Relaxed structures from a DFT study of randomly placed P atoms on Si sites in CoSi (P213); 3.1 per 100 lattice sites, or 6% of the Si sites

They can include metastable forms, forms that only their symmetry keeps from distorting, and reference structures, such as a clean host or a free molecule. Many lattices were held, and may come from another functional. Learned potentials proposed many of the starting structures, and made any amorphous part.

A periodic cell (96 Co, 6 P and 90 Si atoms), relaxed in PBEsol with the lattice free:
192
Lattice="-0.0084 -8.7594 -8.7587 0.0073 -8.7676 8.7669 -13.1439 -0.0008 -0.0118" pbc="T T T"
Co -12.522 -8.112 -8.117
Co -8.096 -8.114 -8.11
Co -5.047 -10.258 -7.258
Si -10.278 -8.077 -7.255
P -5.902 -8.054 -7.25
Co -9.42 -10.304 -7.206
Co -0.653 -10.307 -7.209
Si -1.509 -8.09 -7.238
Co -7.185 -9.368 -5.961
Si -8.089 -11.629 -5.882
Co -11.613 -9.408 -5.904
Co -2.852 -9.401 -5.932
Si -12.476 -7.251 -5.893
Si -3.698 -7.279 -5.872
Si -8.106 -7.235 -5.877
Si -9.432 -9.427 -5.082
Si -0.719 -9.443 -5.073
Co -5.92 -7.218 -5.063
Si -0.654 -5.065 -5.058
Co -10.354 -11.555 -4.991
Co -5.934 -11.581 -5.033
Co -1.561 -11.589 -5.017
Si -5.055 -9.46 -5.043
Co -10.326 -7.209 -5.02
Co -1.586 -7.177 -4.986
Co -3.708 -3.803 -3.762
Co -12.5 -12.474 -3.736
Co -8.131 -12.491 -3.746
Co -3.743 -12.502 -3.733
P -11.652 -10.259 -3.69
Si -7.268 -10.261 -3.701
Si -2.88 -10.272 -3.685
Co -12.497 -8.16 -3.75
Co -8.112 -8.112 -3.748
Co -3.724 -8.099 -3.722
Si -11.641 -5.885 -3.694
Si -7.25 -5.884 -3.708
P -2.876 -5.89 -3.677
Co -12.495 -3.733 -3.743
Si -10.26 -12.479 -2.865
Si -5.896 -12.453 -2.885
Si -1.512 -12.466 -2.868
Si -5.886 -8.074 -2.884
Si -1.487 -8.108 -2.852
Si -10.249 -8.049 -2.871
Co -4.982 -5.937 -2.863
Si -10.259 -3.688 -2.875
Si -5.878 -3.701 -2.891
Si -1.477 -3.674 -2.877
Co -9.438 -10.302 -2.85
Co -5.023 -10.312 -2.827
Co -0.608 -10.329 -2.831
Co -9.394 -5.919 -2.835
Co -0.664 -5.94 -2.843
Co -7.225 -13.785 -1.554
Co -11.596 -9.422 -1.593
Co -7.218 -9.404 -1.559
Co -2.82 -5.052 -1.591
Co -11.597 -5.026 -1.56
Co -7.193 -5.019 -1.56
Co -11.601 -13.796 -1.549
Co -2.837 -13.801 -1.511
Si -12.465 -11.663 -1.479
Si -3.698 -11.651 -1.492
Si -8.086 -11.63 -1.514
Co -2.825 -9.425 -1.541
Si -12.459 -7.259 -1.511
Si -8.072 -7.252 -1.507
Si -3.702 -7.284 -1.478
Si -12.451 -2.87 -1.511
Si -8.072 -2.882 -1.512
Si -3.672 -2.915 -1.525
Si -9.458 -13.834 -0.685
Si -5.098 -13.826 -0.704
Si -0.662 -13.846 -0.709
Si -5.077 -9.452 -0.684
Si -0.683 -9.461 -0.675
Si -9.453 -9.449 -0.693
Si -9.449 -5.065 -0.69
Si -5.061 -5.074 -0.693
Si -0.682 -5.075 -0.687
Co -5.906 -2.801 -0.653
Si -9.445 -0.678 -0.685
Co -10.313 -15.984 -0.632
Co -5.923 -16.019 -0.61
Co -1.603 -15.96 -0.595
Co -10.325 -11.598 -0.639
Co -5.931 -11.603 -0.643
Co -1.554 -11.62 -0.585
Co -10.315 -7.212 -0.649
Co -5.927 -7.213 -0.649
Co -1.55 -7.222 -0.638
Co -10.309 -2.825 -0.643
Co -1.549 -2.834 -0.649
Co -3.805 -16.897 0.628
Co -8.128 -12.494 0.632
Co -12.505 -8.136 0.631
Co -8.124 -8.12 0.632
Co -12.504 -3.742 0.626
Co -8.124 -3.738 0.636
Co -3.738 -3.741 0.629
Si -11.652 -14.657 0.69
P -2.909 -14.674 0.687
Si -7.284 -14.629 0.664
Co -3.703 -12.556 0.662
Co -12.541 -12.513 0.668
Si -11.635 -10.266 0.687
Si -7.262 -10.264 0.681
Si -2.894 -10.25 0.686
Co -3.745 -8.124 0.65
Si -11.638 -5.887 0.681
Si -7.257 -5.883 0.682
Si -2.872 -5.89 0.688
Si -11.641 -1.5 0.685
Si -7.294 -1.535 0.682
Si -2.862 -1.517 0.691
Co -9.412 -14.694 1.549
Co -5.001 -14.735 1.526
Co -0.694 -14.67 1.543
Si -10.266 -12.457 1.508
Si -5.888 -12.459 1.493
P -1.479 -12.43 1.521
Co -9.406 -10.311 1.546
Co -5.022 -10.325 1.544
Si -10.266 -8.074 1.5
Si -5.891 -8.072 1.5
Si -1.504 -8.078 1.513
Co -9.403 -5.927 1.545
Co -5.019 -5.925 1.541
Si -10.271 -3.692 1.504
Si -5.882 -3.684 1.496
Si -1.503 -3.701 1.501
Co -0.649 -10.347 1.562
Co -0.639 -5.934 1.551
Co -11.595 -13.792 2.828
Co -7.209 -13.789 2.812
Co -2.803 -13.79 2.782
Co -11.589 -9.404 2.831
Co -7.209 -9.404 2.828
Co -2.829 -9.415 2.835
Co -11.594 -5.019 2.828
Co -7.213 -5.011 2.823
Co -2.83 -5.016 2.83
Si -12.472 -2.891 2.849
Si -12.417 -11.626 2.896
Si -8.073 -11.637 2.873
Si -3.713 -11.639 2.888
Si -12.456 -7.259 2.873
Si -8.079 -7.256 2.87
Si -3.693 -7.256 2.875
Si -3.705 -2.873 2.864
Si -9.448 -13.826 3.698
Si -5.083 -13.829 3.665
Co -10.295 -11.592 3.749
Co -5.922 -11.601 3.742
Co -1.541 -11.617 3.711
Si -9.442 -9.445 3.694
Si -5.068 -9.448 3.686
Si -0.682 -9.449 3.702
Co -10.311 -7.213 3.738
Co -5.93 -7.206 3.724
Co -1.551 -7.216 3.744
Si -9.452 -5.062 3.689
Si -5.066 -5.061 3.686
Si -0.682 -5.066 3.7
Co -8.106 -12.507 5.018
Co -12.502 -8.125 5.021
Co -8.113 -8.123 5.02
Co -3.741 -8.131 5.018
Si -11.625 -10.262 5.074
Si -7.252 -10.27 5.063
Si -2.862 -10.277 5.061
Si -11.637 -5.884 5.058
Si -7.26 -5.88 5.053
Si -2.874 -5.883 5.066
Si -5.894 -8.064 5.848
Co -9.383 -10.307 5.942
Co -5.001 -10.322 5.946
Co -0.642 -10.304 5.938
Si -10.262 -8.078 5.884
Si -1.508 -8.082 5.893
Co -9.395 -5.938 5.928
Co -5.026 -5.931 5.925
Co -0.64 -5.939 5.929
Co -11.59 -9.403 7.217
Co -7.155 -9.408 7.225
Co -2.864 -9.416 7.226
Si -3.699 -7.259 7.216
Si -12.457 -7.268 7.255
Si -8.067 -7.268 7.256
P -5.054 -9.487 8.033
Si -0.691 -9.446 8.083

A periodic cell (96 Co, 6 P and 90 Si atoms), relaxed in PBEsol with the lattice free:
192
Lattice="4.3888 -8.7622 4.3808 13.1412 4.3733 0.0095 0.0052 4.3862 13.1474" pbc="T T T"
Co 5.021 0.642 0.647
Si 10.268 2.874 0.692
Co 3.752 -1.554 1.55
Si 2.88 0.687 1.504
Si 7.248 0.703 1.485
Si 11.631 0.669 1.516
Co 12.507 2.812 1.55
Co 8.12 2.832 1.563
Co 14.702 -0.652 2.845
Co 1.556 -0.641 2.829
Co 10.316 3.741 2.847
Si 5.076 -2.885 2.879
Si 9.469 -2.908 2.879
Co 10.278 -0.652 2.857
Co 5.966 -0.639 2.854
Si 5.067 1.506 2.876
Si 9.457 1.516 2.87
Si 13.833 1.485 2.88
Si 3.711 -5.066 3.699
Si 8.093 -5.09 3.675
Co 2.845 -2.838 3.743
Si 3.701 -0.702 3.671
P 8.064 -0.698 3.694
Si 12.452 -0.693 3.706
Si 8.085 3.691 3.714
Si 12.473 3.671 3.671
Co 7.222 -2.807 3.788
Co 11.594 -2.842 3.759
Co 15.988 -2.838 3.751
Co 2.822 1.535 3.784
Co 7.215 1.514 3.753
Co 11.59 1.54 3.752
Co 5.037 -8.135 5.017
Co 5.058 -3.728 5.042
Co 9.364 -3.745 5.045
Co 13.794 -3.746 5.034
Si 1.492 -1.524 5.05
Co 0.645 0.647 5.032
Co 4.977 0.647 5.041
Co 9.358 0.593 5.002
Co 13.779 0.639 5.032
Si 5.882 -5.908 5.053
Si 10.271 -5.883 5.073
Si 5.838 -1.483 5.087
Si 10.29 -1.523 5.092
Si 14.653 -1.509 5.075
Si 10.248 2.847 5.061
Si 5.886 2.866 5.073
Co 3.754 -5.932 5.938
Co 8.114 -5.909 5.938
Si 2.887 -3.687 5.885
P 7.269 -3.683 5.884
Si 11.651 -3.703 5.901
Si 16.031 -3.705 5.89
Co 8.103 -1.577 5.916
Co 12.511 -1.555 5.948
Co 3.711 -1.508 5.936
P 2.882 0.7 5.884
Si 7.241 0.694 5.92
Si 11.636 0.688 5.892
Co 3.717 2.784 5.946
Co 8.127 2.826 5.941
Co 12.492 2.87 5.932
P 11.679 5.057 5.85
Co 5.969 -4.986 7.183
Co 10.322 -5.027 7.226
Co 1.581 -0.589 7.181
Co 5.925 -0.641 7.225
Co 10.316 -0.644 7.219
Co 14.697 -0.636 7.214
Co 5.935 3.732 7.215
Co 10.337 3.815 7.179
Si 5.087 -7.254 7.251
Si 5.039 -2.855 7.274
Si 9.477 -2.871 7.283
Si 13.841 -2.881 7.273
Si 0.675 1.523 7.266
Si 5.083 1.513 7.297
Si 9.454 1.501 7.26
Si 13.827 1.517 7.255
Si 3.702 -5.057 8.063
Si 8.094 -5.083 8.101
Co 2.823 -2.822 8.123
Co 7.221 -2.845 8.091
Co 11.613 -2.836 8.141
Si 3.7 -0.688 8.114
Si 8.084 -0.695 8.08
Si 12.459 -0.682 8.085
Co 7.222 1.541 8.137
Co 2.811 1.576 8.142
Co 11.59 1.565 8.117
Si 3.719 3.71 8.068
Si 8.07 3.669 8.089
Si 12.477 3.691 8.106
Co 11.56 5.924 8.088
Co 15.991 -2.854 8.16
Si 5.875 -5.852 9.439
Co 9.401 -3.752 9.413
Co 5.018 -3.741 9.408
Co 13.828 -3.724 9.449
Si 14.642 -1.467 9.416
Co 5.028 0.64 9.419
Co 9.412 0.64 9.405
Co 13.778 0.654 9.405
Co 9.411 5.036 9.367
Co 13.798 5.055 9.416
Si 5.9 -1.511 9.457
Si 10.28 -1.505 9.46
P 1.507 2.883 9.462
Si 5.887 2.873 9.463
Si 10.272 2.883 9.451
Si 14.651 2.887 9.46
Si 7.255 -3.697 10.269
Si 11.635 -3.713 10.261
Co 3.748 -1.56 10.324
Co 8.13 -1.559 10.313
Co 12.534 -1.578 10.345
Co 16.865 -1.593 10.309
Si 2.897 0.666 10.289
Si 7.272 0.683 10.281
Si 11.642 0.691 10.272
Si 16.006 0.68 10.277
Co 3.714 2.834 10.301
Co 8.132 2.834 10.315
Co 12.508 2.838 10.318
Si 7.269 5.068 10.271
Si 11.643 5.07 10.271
Co 12.541 7.202 10.304
Co 5.932 -5.038 11.62
Si 5.075 -2.881 11.647
Si 9.469 -2.874 11.642
Co 14.672 -0.678 11.597
Co 5.943 -0.642 11.6
Co 10.323 -0.64 11.598
Si 5.073 1.508 11.646
Si 9.455 1.509 11.647
Si 13.828 1.501 11.649
Co 1.561 3.725 11.556
Co 5.935 3.739 11.598
Co 14.698 3.731 11.61
Co 10.314 3.75 11.595
Si 9.454 5.889 11.648
P 13.816 -2.872 11.665
Si 13.826 5.86 11.68
Si 16.81 -0.684 12.443
Co 7.222 -2.838 12.505
Co 11.638 -2.839 12.495
Si 3.706 -0.693 12.468
Si 8.088 -0.686 12.459
Si 12.446 -0.658 12.479
Co 2.838 1.549 12.508
Co 15.975 1.533 12.511
Co 7.223 1.561 12.516
Co 11.592 1.557 12.515
Si 3.703 3.694 12.458
Si 8.081 3.7 12.463
Si 12.457 3.69 12.473
Co 7.217 5.938 12.503
Co 11.597 5.927 12.513
Si 12.465 8.068 12.467
Co 5.047 -3.789 13.779
Co 9.43 -3.738 13.782
Si 5.902 -1.506 13.832
Si 10.289 -1.506 13.829
Co 5.035 0.64 13.791
Co 9.411 0.641 13.794
Co 13.796 0.64 13.796
Si 1.517 2.872 13.831
Si 5.894 2.881 13.836
Si 10.266 2.878 13.846
Si 14.656 2.867 13.849
Co 9.402 5.02 13.796
Co 13.789 5.006 13.806
Si 14.67 -1.49 13.859
Si 7.294 -3.673 14.653
Co 3.765 -1.558 14.698
Co 8.142 -1.545 14.69
Co 12.521 -1.549 14.701
Si 2.892 0.682 14.652
Si 7.269 0.688 14.652
Si 11.651 0.689 14.662
Si 16.034 0.685 14.662
Co 12.503 2.83 14.715
Co 8.124 2.841 14.754
Si 5.084 -2.883 16.02
Si 9.467 -2.878 16.021
Co 5.954 -0.635 15.986
Co 10.327 -0.646 15.983
Co 14.715 -0.639 15.987
Si 13.842 1.505 16.038
Si 12.473 -0.684 16.849
Co 7.228 -2.836 16.883

A periodic cell (96 Co, 6 P and 90 Si atoms), relaxed in PBEsol with the lattice free:
192
Lattice="0.0077 -8.7685 -8.7678 0.0152 -8.7608 8.7601 -13.1404 -4.3651 -0.0076" pbc="T T T"
Co -12.528 -12.5 -8.115
Si -2.881 -10.296 -8.098
Si -10.254 -12.425 -7.291
P -1.487 -8.077 -7.267
Co -5.029 -10.357 -7.23
Co -0.639 -10.281 -7.212
Co -7.188 -13.751 -5.968
Co -2.794 -9.377 -5.968
Co -11.538 -13.766 -5.926
Si -12.411 -11.617 -5.875
Si -8.075 -11.597 -5.91
Si -3.65 -11.632 -5.88
Co -7.197 -9.395 -5.942
Si -3.707 -7.244 -5.883
P -9.437 -13.829 -5.088
Si -5.039 -13.84 -5.057
Co -5.909 -11.606 -5.063
Si -5.04 -9.469 -5.109
Co -1.54 -7.234 -5.052
Co -10.279 -15.919 -5.031
Co -10.277 -11.608 -5.029
Co -1.529 -11.589 -5.02
Si -0.659 -9.46 -5.044
Si -9.422 -9.447 -5.047
Co -5.922 -7.222 -5.001
Co -8.136 -12.535 -3.79
Co -12.488 -8.117 -3.756
Co -12.483 -16.868 -3.749
Si -7.215 -14.653 -3.694
Si -2.857 -14.653 -3.699
Si -11.647 -14.644 -3.678
Co -12.484 -12.488 -3.744
Co -3.725 -12.495 -3.741
Si -11.619 -10.254 -3.707
Si -7.249 -10.297 -3.72
Si -2.866 -10.261 -3.697
Co -8.07 -8.113 -3.731
Co -3.769 -8.127 -3.737
Si -2.863 -5.886 -3.711
Si -10.25 -16.826 -2.892
Co -9.39 -14.675 -2.864
Si -5.872 -12.45 -2.896
Si -1.484 -12.468 -2.877
Si -10.262 -12.435 -2.858
Si -10.25 -8.065 -2.891
Si -1.502 -8.08 -2.878
P -5.876 -8.049 -2.925
Co -5.033 -5.968 -2.851
Si -1.499 -3.701 -2.885
Co -5 -14.693 -2.83
Co -0.625 -14.706 -2.828
Co -9.373 -10.301 -2.833
Co -5.022 -10.273 -2.819
Co -0.645 -10.31 -2.818
Co -0.636 -5.938 -2.842
Co -11.575 -18.155 -1.563
Co -7.194 -18.157 -1.559
Co -11.582 -13.773 -1.55
Co -7.193 -13.769 -1.56
Co -2.809 -13.796 -1.552
Co -11.578 -9.388 -1.562
Co -7.125 -9.369 -1.579
Co -7.205 -5.022 -1.552
Co -2.826 -5.022 -1.557
Si -12.443 -16.011 -1.506
Si -8.061 -16.007 -1.52
Si -3.673 -16.029 -1.505
Si -3.664 -11.66 -1.524
Si -12.446 -11.619 -1.511
Si -8.058 -11.633 -1.516
Co -2.861 -9.406 -1.538
Si -12.446 -7.249 -1.517
Si -8.086 -7.243 -1.502
Si -3.65 -7.23 -1.509
Si -3.696 -2.883 -1.51
Si -9.426 -18.214 -0.73
Si -5.044 -18.211 -0.695
Si -9.434 -13.821 -0.701
Si -5.054 -13.827 -0.693
Si -0.664 -13.838 -0.685
Co -5.906 -11.551 -0.656
P -5.046 -9.472 -0.675
Si -9.435 -9.433 -0.695
Si -0.689 -9.444 -0.683
Co -5.901 -7.258 -0.686
Si -5.057 -5.093 -0.721
Si -0.675 -5.065 -0.689
Si -9.442 -5.048 -0.69
Co -10.297 -15.975 -0.618
Co -5.917 -15.98 -0.641
Co -1.532 -16 -0.601
Co -10.295 -11.576 -0.647
Co -1.529 -11.605 -0.639
Co -10.301 -7.192 -0.637
Co -1.54 -7.209 -0.64
Co -5.937 -2.845 -0.607
Co -1.552 -2.841 -0.638
Co -12.457 -16.876 0.649
Co -8.146 -16.868 0.643
Co -12.497 -12.476 0.631
Co -8.115 -12.498 0.632
Co -3.732 -12.494 0.629
Co -12.495 -8.095 0.638
Co -8.11 -8.116 0.633
Co -3.762 -8.141 0.613
Co -8.09 -3.723 0.649
Si -11.632 -19.039 0.656
Si -7.259 -18.992 0.658
Co -3.696 -16.891 0.651
Si -11.644 -14.608 0.669
Si -7.245 -14.639 0.675
Si -2.878 -14.627 0.672
Si -7.272 -10.267 0.69
Si -2.84 -10.279 0.699
Si -11.631 -10.244 0.68
Si -11.635 -5.867 0.684
Si -7.257 -5.906 0.659
Si -2.873 -5.883 0.687
Co -3.78 -3.747 0.651
Co -9.399 -19.024 1.53
P -10.245 -16.815 1.484
Si -5.861 -16.838 1.491
Co -9.404 -14.721 1.541
Co -5.015 -14.692 1.542
Si -1.48 -12.466 1.502
Si -10.259 -12.443 1.495
Si -5.877 -12.446 1.492
Co -9.399 -10.295 1.544
Co -5.017 -10.296 1.507
Co -0.63 -10.312 1.55
Si -10.258 -8.056 1.501
Si -5.886 -8.053 1.513
Si -1.501 -8.069 1.503
Co -5.037 -5.896 1.533
Co -0.637 -5.923 1.55
P -5.878 -3.689 1.489
Si -1.495 -3.687 1.508
Co -0.63 -14.74 1.55
Co -9.386 -5.895 1.586
Co -11.534 -18.129 2.792
Co -11.58 -13.772 2.818
Co -7.201 -13.775 2.82
Co -2.813 -13.787 2.819
Co -11.58 -9.374 2.829
Co -7.196 -9.4 2.826
Co -2.825 -9.399 2.824
Co -2.826 -5.015 2.829
Si -12.458 -15.995 2.881
Si -8.034 -16.002 2.885
Si -12.449 -11.62 2.868
Si -8.069 -11.628 2.87
Si -3.687 -11.633 2.866
Si -8.046 -7.264 2.867
Si -3.69 -7.251 2.865
Si -12.449 -7.233 2.87
Co -10.279 -15.982 3.702
Si -9.439 -13.817 3.681
Si -5.054 -13.817 3.679
Si -0.662 -13.837 3.685
Co -10.303 -11.581 3.728
Co -5.915 -11.585 3.726
Co -1.542 -11.6 3.735
Si -9.438 -9.434 3.689
Si -5.051 -9.446 3.683
Si -0.68 -9.446 3.693
Co -5.915 -7.201 3.735
Co -1.546 -7.208 3.736
Si -0.676 -5.065 3.697
Si -11.614 -14.64 5.049
Si -7.256 -14.61 5.048
Co -12.49 -12.492 5.012
Co -8.109 -12.486 5.013
Co -3.732 -12.51 5.016
Co -8.11 -8.105 5.015
Co -3.73 -8.121 5.019
Si -11.63 -10.252 5.057
Si -7.241 -10.255 5.059
Si -2.866 -10.268 5.062
Co -9.386 -14.685 5.916
Si -5.874 -12.45 5.876
Si -10.255 -12.445 5.87
Co -9.389 -10.301 5.914
Co -5.011 -10.314 5.934
Co -0.622 -10.323 5.918
Si -5.868 -8.073 5.884
Si -1.494 -8.08 5.882
Co -11.573 -13.772 7.205
Si -12.445 -11.632 7.245
Si -8.058 -11.63 7.247
Co -2.816 -9.404 7.212
Si -0.663 -9.472 8.048
Co -10.297 -11.586 8.11
